Relaxed structures from a DFT study of F on O's site in amorphous In-Ga-Zn oxide (In:Ga:Zn = 1:2:1)

They can include metastable forms and reference structures, such as a clean host or a free molecule. Learned potentials proposed many of the starting structures, and made any amorphous part.

A periodic cell (FGa36In18O98Zn18, charge +1), relaxed in r2SCAN:
171
Lattice="12.8074 0 0 0 12.8074 0 0 0 12.8074" pbc="T T T"
Ga 12.537 8.331 0.135
O 4.164 8.509 0.132
O 10.102 0.16 0.159
O 8.509 2.621 0.341
Ga 1.595 5.522 0.328
Zn 5.948 9.499 0.402
O 11.442 9.837 0.479
Ga 8.35 12.276 0.54
O 2.641 1.785 0.706
O 6.972 6.625 0.704
O 8.508 10.41 0.712
O 5.568 11.427 0.662
O 0.361 12.565 0.745
In 4.74 6.391 0.816
Ga 11.24 5.438 0.868
O 5.552 1.661 1.178
O 11.359 7.282 1.216
Zn 11.719 1.107 1.372
O 1.097 9.167 1.369
O 0.155 5.058 1.501
In 4.079 3.092 1.596
O 2.735 6.337 1.616
Ga 1.923 0.401 1.664
O 9.71 4.978 1.812
Ga 9.166 3.19 1.953
O 5.28 4.748 2.035
Zn 8.231 6.241 2.014
In 12.47 10.763 1.991
O 7.834 0.057 2.172
O 6.543 8.99 2.176
Ga 8.248 9.566 2.36
O 10.697 2.354 2.538
In 5.682 12.635 2.461
O 3.412 12.571 2.583
In 2.353 8.017 2.734
O 11.225 12.356 2.786
O 0.689 1.239 2.89
Ga 10.935 7.8 2.924
O 9.072 7.907 2.896
O 7.936 2.983 3.27
Zn 9.374 12.574 3.334
Zn 0.409 5.567 3.361
O 3.326 9.712 3.377
O 3.185 2.841 3.478
O 11.559 9.418 3.474
O 4.566 7.128 3.578
O 0.935 11.472 3.601
Ga 5.582 5.5 3.66
O 8.979 10.593 3.75
O 7.417 5.793 3.844
Ga 1.431 2.57 3.938
In 5.282 9.093 3.874
Ga 2.749 11.394 3.865
O 6.146 11.051 3.995
O 11.663 6.592 4.117
Ga 12.476 12.761 4.124
O 5.748 1.053 4.231
Ga 11.326 2.955 4.158
O 0.146 3.838 4.158
O 1.643 6.79 4.402
Ga 7.431 1.706 4.523
Zn 8.265 4.267 4.732
Zn 8.207 7.307 4.773
O 8.849 0.619 5.014
O 10.179 4.139 5.036
Ga 10.697 10.062 4.978
O 11.798 1.411 5.075
O 4.699 4.802 5.098
Zn 3.406 6.242 5.07
In 3.994 1.759 5.166
O 6.963 8.673 5.204
Ga 7.727 10.439 5.16
O 3.564 12.298 5.309
O 1.848 1.808 5.557
Ga 10.855 5.743 5.585
O 11.633 11.571 5.573
Zn 5.243 11.516 5.7
O 7.176 3.06 5.852
O 1.494 9.383 5.94
O 9.577 6.967 6.073
In 0.442 7.525 6.128
O 4.602 9.545 6.117
O 9.259 9.84 6.151
O 11.662 8.959 6.366
In 10.463 0.602 6.526
O 6.945 11.41 6.515
O 12.283 5.707 6.711
Ga 0.115 10.492 6.736
O 3.893 7.105 6.793
O 1.178 12.012 6.764
Ga 0.917 1.028 6.942
In 5.645 4.32 6.946
O 6.807 6.112 6.934
Ga 2.99 8.834 6.941
O 4.49 2.542 7.001
In 5.971 8.045 7.053
Zn 3.015 11.839 7.14
Ga 9.781 8.44 7.252
O 9.62 2.271 7.642
Zn 7.68 2.384 7.585
O 12.124 1.088 7.783
O 1.811 4.736 7.935
O 1.686 7.592 7.954
Ga 7.783 11.986 7.979
O 9.58 12.179 8.005
Zn 3.009 3.227 8.115
O 7.96 8.07 8.22
O 2.028 1.535 8.312
Ga 0.053 4.953 8.336
Ga 3.017 6.168 8.256
O 3.073 10.169 8.264
O 4.616 12.262 8.252
Ga 7.95 6.028 8.414
O 7.258 4.04 8.547
O 4.43 4.919 8.581
O 9.758 5.646 8.651
O 0.1 10.154 8.659
O 7.377 0.843 8.783
Zn 10.118 3.749 8.754
O 5.215 8.746 8.915
Ga 5.003 10.578 8.93
O 10.336 8.71 8.987
Zn 9.391 1.027 9.185
O 12.023 3.569 9.427
O 6.94 11.002 9.381
In 3.488 0.763 9.54
O 12.448 6.233 9.536
Ga 1.737 10.429 9.518
Zn 12.516 1.485 9.578
Ga 11.535 9.878 9.936
In 8.136 9.295 9.982
O 3.057 6.555 10.114
O 3.427 2.834 10.19
O 2.141 12.062 10.168
O 7.66 5.844 10.346
In 10.566 6.854 10.271
In 1.116 7.419 10.284
Zn 6.561 0.04 10.365
O 9.138 3.016 10.448
Ga 7.573 3.97 10.387
O 10.681 0.884 10.548
In 4.441 4.604 10.719
In 4.406 8.116 10.799
O 2.198 9.184 10.814
F 4.568 10.573 10.834
O 9.87 10.613 10.779
O 12.02 8.438 11.045
O 12.406 11.356 11.046
O 4.823 0.434 11.112
O 0.757 1.306 11.159
Ga 12.009 4.016 11.296
O 6.227 3.325 11.44
O 9.052 7.888 11.442
O 6.559 8.737 11.412
Ga 10.795 12.091 11.482
O 5.298 6.302 11.562
O 0.935 4.434 11.674
Ga 1.063 12.353 11.72
In 2.093 2.748 11.792
O 10.947 5.427 11.844
Ga 7.243 6.991 11.754
Ga 9.846 2.027 11.923
O 7.555 0.447 11.967
Ga 4.309 11.981 12.302
O 1.026 7.113 12.37
Zn 9.797 9.361 12.477
O 11.388 2.789 12.569
Ga 6.767 2.035 12.698
O 3.347 4.413 12.72
Zn 2.49 9.565 12.793
O 2.587 11.59 12.763

A periodic cell (FGa36In18O98Zn18, charge +1), relaxed in HSE06:
171
Lattice="12.8074 0 0 0 12.8074 0 0 0 12.8074" pbc="T T T"
O 10.102 0.158 0.144
Ga 12.54 8.332 0.138
O 4.165 8.494 0.103
O 8.515 2.604 0.338
Ga 1.59 5.532 0.335
Zn 5.928 9.49 0.402
O 11.461 9.84 0.483
Ga 8.358 12.276 0.537
O 2.635 1.797 0.72
O 6.955 6.612 0.693
O 8.523 10.414 0.714
O 5.55 11.422 0.673
In 4.728 6.362 0.788
O 0.37 12.562 0.754
Ga 11.236 5.456 0.862
O 5.554 1.668 1.18
O 11.348 7.296 1.212
Zn 11.707 1.077 1.387
O 1.104 9.158 1.377
O 0.148 5.087 1.502
In 4.082 3.087 1.606
O 2.742 6.363 1.601
Ga 1.922 0.407 1.672
O 9.699 4.979 1.778
Ga 9.177 3.191 1.941
O 5.253 4.757 2.047
Zn 8.218 6.243 2.009
In 12.477 10.755 1.998
O 7.832 0.042 2.167
O 6.545 8.993 2.173
Ga 8.243 9.576 2.357
O 10.713 2.371 2.525
In 5.686 12.634 2.459
O 3.409 12.557 2.574
In 2.357 8.018 2.739
O 11.226 12.346 2.789
O 0.697 1.226 2.906
Ga 10.926 7.807 2.918
O 9.066 7.913 2.888
O 7.956 2.977 3.262
Zn 9.364 12.561 3.35
Zn 0.401 5.566 3.374
O 3.329 9.702 3.392
O 3.193 2.82 3.484
O 11.54 9.422 3.47
O 4.565 7.141 3.595
O 0.937 11.464 3.6
Ga 5.577 5.516 3.662
O 7.413 5.795 3.845
O 8.963 10.589 3.754
Ga 1.44 2.555 3.949
In 5.288 9.092 3.865
Ga 2.752 11.389 3.859
O 6.138 11.04 3.99
O 0.159 3.825 4.149
O 11.646 6.591 4.1
Ga 12.475 12.75 4.126
O 5.753 1.054 4.22
Ga 11.336 2.954 4.151
O 1.639 6.808 4.401
Ga 7.43 1.714 4.518
Zn 8.276 4.262 4.719
Zn 8.21 7.317 4.761
O 8.857 0.643 5.012
O 10.195 4.148 5.02
Ga 10.716 10.054 4.995
O 11.79 1.405 5.063
O 4.707 4.83 5.105
Zn 3.412 6.267 5.08
In 4 1.745 5.163
O 6.953 8.67 5.211
Ga 7.729 10.424 5.164
O 3.57 12.288 5.306
O 1.855 1.793 5.56
Ga 10.86 5.752 5.576
O 11.643 11.568 5.576
Zn 5.247 11.489 5.696
O 7.178 3.067 5.845
O 1.503 9.382 5.96
O 9.574 6.962 6.072
In 0.453 7.534 6.142
O 4.609 9.539 6.141
O 9.266 9.817 6.14
O 11.678 8.958 6.362
In 10.47 0.629 6.526
O 6.962 11.421 6.5
O 12.283 5.726 6.708
Ga 0.122 10.492 6.742
O 3.89 7.108 6.815
O 1.179 12.011 6.785
In 5.641 4.33 6.944
Ga 0.933 1.023 6.955
O 4.496 2.563 6.969
O 6.784 6.123 6.975
Ga 2.992 8.831 6.962
In 5.964 8.048 7.062
Zn 3.019 11.832 7.139
Ga 9.768 8.428 7.257
O 9.623 2.284 7.643
Zn 7.684 2.394 7.581
O 12.136 1.115 7.776
O 1.808 4.735 7.936
O 1.682 7.585 7.95
Ga 7.784 11.988 7.973
O 9.577 12.199 7.978
Zn 3.023 3.226 8.117
O 7.961 8.077 8.23
O 2.071 1.522 8.298
Ga 0.057 4.971 8.333
Ga 3.013 6.16 8.263
O 3.07 10.166 8.276
O 4.61 12.254 8.27
Ga 7.941 6.034 8.434
O 7.251 4.041 8.548
O 4.415 4.895 8.591
O 9.746 5.659 8.671
O 0.094 10.162 8.662
O 7.377 0.837 8.776
Zn 10.114 3.76 8.769
O 5.212 8.747 8.92
Ga 4.998 10.575 8.938
O 10.345 8.704 8.979
Zn 9.384 1.03 9.17
O 12.025 3.593 9.426
O 6.951 10.992 9.369
O 12.456 6.244 9.538
Ga 1.73 10.43 9.52
In 3.477 0.748 9.561
Zn 12.495 1.5 9.587
Ga 11.535 9.874 9.934
In 8.129 9.288 9.985
O 3.054 6.571 10.105
O 3.421 2.819 10.215
O 2.132 12.059 10.171
In 10.575 6.868 10.268
In 1.119 7.421 10.292
Zn 6.559 0.036 10.359
O 9.129 3.017 10.446
Ga 7.566 3.966 10.383
O 7.645 5.836 10.353
O 10.669 0.886 10.539
In 4.441 4.577 10.724
In 4.416 8.094 10.792
O 2.175 9.184 10.81
F 4.573 10.569 10.838
O 9.875 10.612 10.767
O 12.014 8.442 11.048
O 12.402 11.364 11.046
O 4.818 0.418 11.111
O 0.772 1.306 11.153
Ga 12.018 4.039 11.292
O 6.231 3.313 11.438
O 9.051 7.894 11.428
O 6.561 8.722 11.403
Ga 10.791 12.095 11.466
O 5.285 6.279 11.55
O 0.941 4.429 11.695
Ga 1.059 12.354 11.723
In 2.088 2.747 11.808
O 10.961 5.448 11.838
Ga 7.244 6.987 11.753
Ga 9.852 2.038 11.913
O 7.54 0.435 11.975
Ga 4.304 11.976 12.307
O 1.017 7.113 12.367
O 11.388 2.803 12.537
Zn 9.812 9.371 12.469
Ga 6.77 2.028 12.7
O 3.353 4.41 12.731
Zn 2.49 9.558 12.782
O 2.584 11.587 12.752

A periodic cell (FGa36In18O98Zn18, charge -1), relaxed in r2SCAN:
171
Lattice="12.8074 0 0 0 12.8074 0 0 0 12.8074" pbc="T T T"
O 2.139 10.957 0.018
Ga 12.473 8.217 0.142
O 4.177 8.383 0.074
O 10.127 0.016 0.249
O 8.547 2.558 0.306
Ga 1.666 5.527 0.327
Zn 5.834 9.564 0.328
Ga 3.622 11.941 0.436
O 11.475 9.791 0.491
Ga 8.335 12.293 0.457
O 7.006 6.567 0.62
O 8.426 10.417 0.625
Ga 11.242 5.238 0.738
In 4.757 6.327 0.7
O 5.321 11.435 0.796
O 0.344 12.712 0.858
O 11.276 7.166 1.137
O 5.493 1.734 1.168
O 2.097 2.523 1.194
O 0.179 5.105 1.435
Zn 11.506 0.833 1.479
O 0.955 8.895 1.542
In 4.043 3.19 1.706
O 9.706 4.906 1.74
O 2.77 6.324 1.652
Ga 1.711 0.832 1.761
Ga 9.182 3.135 1.942
Zn 8.267 6.214 1.934
In 12.609 10.7 1.976
O 7.894 0.093 2.115
O 5.311 4.797 2.064
O 6.499 8.99 2.092
Ga 8.211 9.544 2.268
O 3.224 12.592 2.253
O 10.739 2.307 2.5
In 5.816 12.678 2.491
Ga 10.951 7.77 2.828
O 9.074 7.9 2.803
In 2.388 7.986 2.812
O 11.272 12.249 2.911
O 7.95 2.984 3.241
O 3.348 9.781 3.247
O 0.78 1.176 3.315
Zn 0.404 5.547 3.29
Zn 9.387 12.513 3.346
O 11.549 9.376 3.441
O 3.249 2.798 3.643
O 8.938 10.573 3.641
Ga 5.61 5.594 3.662
O 4.548 7.182 3.651
O 0.933 11.343 3.661
O 7.456 5.83 3.799
In 5.282 9.155 3.821
Ga 2.748 11.456 3.758
O 11.667 6.569 4.05
O 6.122 11.092 3.992
O 5.821 1.12 4.187
Ga 1.497 2.636 4.199
Ga 11.359 2.876 4.157
O 0.138 3.841 4.16
Ga 12.526 12.664 4.276
O 1.649 6.718 4.423
Ga 7.505 1.724 4.541
Zn 8.29 4.302 4.676
Zn 8.285 7.362 4.685
O 8.957 0.683 4.972
O 10.204 4.11 4.976
Ga 10.797 9.992 4.981
O 4.758 4.839 5.09
Zn 3.413 6.214 5.096
O 7.004 8.692 5.131
Ga 7.772 10.449 5.092
O 3.601 12.365 5.138
O 11.785 1.382 5.152
In 4.079 1.711 5.255
Ga 10.883 5.717 5.517
O 11.659 11.515 5.648
O 7.268 3.09 5.838
Zn 5.259 11.486 5.825
O 1.921 2.053 5.874
O 1.528 9.319 5.94
O 9.617 6.956 6.008
O 4.631 9.473 6.005
In 0.473 7.485 6.117
O 9.312 9.795 6.062
O 7.157 11.59 6.346
O 11.715 8.912 6.367
In 10.503 0.605 6.602
O 1.24 12.033 6.591
O 12.298 5.666 6.674
Ga 0.212 10.487 6.749
O 3.873 7.085 6.811
In 5.699 4.34 6.923
O 6.852 6.128 6.872
Ga 3.05 8.852 6.913
O 4.69 2.519 7.014
In 5.998 8.027 6.953
Ga 1.056 1 7.125
Ga 9.817 8.43 7.216
Zn 3.071 12.101 7.249
Zn 7.685 2.381 7.581
O 9.651 2.271 7.683
O 4.929 12 7.772
O 12.231 1.044 7.886
O 1.882 4.545 7.922
O 1.635 7.447 7.957
Ga 7.775 12.019 7.963
O 9.599 12.218 8.067
Zn 3.157 2.986 8.191
Ga 0.126 4.87 8.233
Ga 3.025 6.052 8.222
O 8.032 8.091 8.162
O 3.086 10.207 8.184
O 2.544 1.077 8.255
Ga 7.994 6.083 8.355
O 7.307 4.089 8.492
O 4.459 4.84 8.558
O 9.811 5.728 8.559
Zn 10.108 3.825 8.695
O 0.167 10.174 8.652
O 7.391 0.872 8.797
O 5.251 8.684 8.795
Ga 5.082 10.532 8.838
O 10.405 8.776 8.941
Zn 9.326 1.049 9.249
O 12.028 3.547 9.333
O 6.998 10.969 9.303
Ga 1.835 10.406 9.517
O 12.489 6.027 9.598
Zn 12.399 1.504 9.686
In 8.158 9.348 9.946
Ga 11.601 9.954 9.95
In 3.749 0.612 10.079
O 3.071 6.456 10.073
In 10.561 6.966 10.178
In 1.132 7.359 10.192
O 2.106 12.037 10.167
Zn 6.254 0.189 10.305
O 3.326 2.804 10.277
Ga 7.499 4.064 10.339
O 7.721 5.919 10.278
O 9.12 3.21 10.388
O 2.301 9.031 10.645
F 4.556 10.514 10.636
O 10.571 1.025 10.673
In 4.316 4.617 10.708
In 4.428 8.13 10.695
O 9.902 10.668 10.761
O 12.082 8.439 10.988
O 12.393 11.429 11.046
Ga 12.16 4.39 11.05
O 0.568 1.307 11.25
O 6.224 3.333 11.417
O 5.352 6.306 11.43
O 9.052 7.979 11.385
O 6.542 8.781 11.371
Ga 10.803 12.163 11.49
O 1.077 4.483 11.627
O 11 5.661 11.741
Ga 7.236 7.045 11.691
Ga 9.93 2.412 11.843
Ga 1.164 12.357 11.777
O 7.366 0.398 11.947
In 2.018 2.627 11.917
O 2.958 0.581 12.291
O 1.15 7.187 12.34
Zn 9.816 9.439 12.448
O 11.378 3.29 12.494
Ga 6.747 2.045 12.681
O 3.47 4.523 12.732
Zn 2.329 9.049 12.722

A periodic cell (FGa36In18O98Zn18, charge -1), relaxed in HSE06:
171
Lattice="12.8074 0 0 0 12.8074 0 0 0 12.8074" pbc="T T T"
O 4.183 8.377 0.049
O 2.146 10.959 0.005
Ga 12.475 8.222 0.147
O 10.124 12.797 0.238
O 8.555 2.548 0.304
Ga 1.666 5.541 0.336
Zn 5.818 9.567 0.321
Ga 3.612 11.95 0.442
Ga 8.331 12.29 0.447
O 11.478 9.789 0.495
O 6.991 6.556 0.612
O 8.419 10.414 0.615
Ga 11.244 5.252 0.736
In 4.745 6.325 0.692
O 5.306 11.442 0.811
O 0.344 12.705 0.861
O 11.281 7.174 1.139
O 5.497 1.747 1.181
O 2.114 2.51 1.19
O 0.177 5.121 1.438
Zn 11.49 0.81 1.477
O 0.958 8.908 1.542
O 2.768 6.368 1.647
In 4.045 3.188 1.709
O 9.701 4.904 1.717
Ga 1.701 0.828 1.762
Ga 9.195 3.134 1.933
Zn 8.255 6.207 1.929
In 12.6 10.694 1.982
O 7.893 0.083 2.104
O 5.277 4.813 2.077
O 6.486 8.992 2.085
Ga 8.195 9.546 2.255
O 3.203 12.587 2.252
O 10.751 2.312 2.491
In 5.832 12.672 2.491
Ga 10.937 7.772 2.823
O 9.064 7.901 2.787
In 2.369 8.001 2.823
O 11.267 12.238 2.914
O 7.967 2.978 3.233
O 0.776 1.174 3.314
Zn 0.393 5.545 3.304
O 3.34 9.773 3.276
O 11.535 9.373 3.44
Zn 9.373 12.495 3.358
O 3.25 2.79 3.642
O 8.906 10.569 3.622
Ga 5.604 5.605 3.669
O 4.553 7.194 3.669
O 0.933 11.345 3.654
O 7.451 5.826 3.801
In 5.285 9.157 3.815
Ga 2.748 11.459 3.758
O 11.64 6.558 4.029
O 6.113 11.084 3.981
Ga 11.366 2.873 4.148
O 5.829 1.111 4.181
Ga 1.501 2.622 4.203
O 0.149 3.829 4.158
Ga 12.52 12.658 4.267
O 1.638 6.74 4.431
Ga 7.506 1.729 4.535
Zn 8.299 4.293 4.667
Zn 8.293 7.364 4.671
O 8.961 0.697 4.97
O 10.217 4.112 4.966
Ga 10.851 9.969 5.012
O 11.777 1.373 5.138
O 4.761 4.867 5.104
Zn 3.417 6.245 5.103
O 7.004 8.683 5.135
Ga 7.785 10.424 5.088
O 3.608 12.367 5.134
In 4.083 1.703 5.24
Ga 10.889 5.719 5.509
O 11.694 11.503 5.655
O 7.265 3.092 5.831
Zn 5.279 11.488 5.812
O 1.926 2.028 5.868
O 9.615 6.943 6.01
O 1.545 9.308 5.973
O 4.66 9.468 6.005
O 9.336 9.761 6.037
In 0.497 7.48 6.159
O 7.186 11.579 6.325
O 11.745 8.898 6.376
In 10.509 0.632 6.599
O 1.266 12.025 6.626
O 12.292 5.673 6.678
O 3.842 7.105 6.832
Ga 0.239 10.489 6.768
In 5.688 4.342 6.927
O 6.823 6.134 6.913
Ga 3.089 8.883 6.905
O 4.681 2.53 6.984
In 6.005 8.03 6.96
Ga 1.069 0.991 7.134
Ga 9.812 8.411 7.219
Zn 3.1 12.12 7.275
Zn 7.695 2.392 7.577
O 9.656 2.281 7.686
O 4.962 11.979 7.757
O 12.241 1.061 7.877
O 1.87 4.541 7.922
Ga 7.783 12.012 7.947
O 1.596 7.406 7.993
O 9.604 12.233 8.034
Zn 3.165 2.991 8.194
Ga 0.125 4.886 8.239
Ga 3.007 6.048 8.229
O 8.039 8.089 8.166
O 3.104 10.207 8.193
O 2.551 1.085 8.266
Ga 7.984 6.086 8.373
O 7.291 4.086 8.492
O 4.436 4.825 8.56
O 9.797 5.737 8.583
Zn 10.105 3.833 8.715
O 0.18 10.173 8.662
O 7.399 0.861 8.778
O 5.251 8.681 8.793
Ga 5.109 10.53 8.841
O 10.423 8.761 8.931
Zn 9.331 1.042 9.232
O 12.024 3.563 9.338
O 7.029 10.935 9.267
Ga 1.85 10.401 9.52
O 12.49 6.021 9.621
Zn 12.385 1.524 9.686
In 8.156 9.331 9.945
Ga 11.608 9.948 9.948
In 3.729 0.624 10.108
O 3.067 6.453 10.076
In 10.567 6.975 10.182
In 1.132 7.358 10.2
O 2.109 12.031 10.169
Zn 6.245 0.243 10.288
O 3.308 2.815 10.305
Ga 7.479 4.059 10.337
O 7.693 5.911 10.281
O 9.102 3.216 10.386
O 2.314 9.021 10.636
F 4.581 10.526 10.629
O 10.556 1.029 10.675
In 4.283 4.625 10.716
In 4.431 8.117 10.686
O 9.913 10.664 10.744
Ga 12.163 4.412 11.05
O 12.086 8.441 10.989
O 12.39 11.432 11.042
O 0.571 1.301 11.243
O 6.223 3.32 11.419
O 5.335 6.295 11.429
O 9.049 7.981 11.369
O 6.542 8.766 11.357
Ga 10.802 12.164 11.476
O 1.072 4.482 11.649
O 11 5.675 11.744
Ga 7.223 7.038 11.689
Ga 9.925 2.431 11.83
Ga 1.161 12.352 11.774
In 1.992 2.626 11.927
O 7.35 0.401 11.954
O 2.952 0.581 12.289
O 1.145 7.195 12.34
Zn 9.819 9.452 12.436
O 11.371 3.303 12.472
Ga 6.749 2.046 12.691
O 3.462 4.545 12.749
Zn 2.338 9.051 12.712
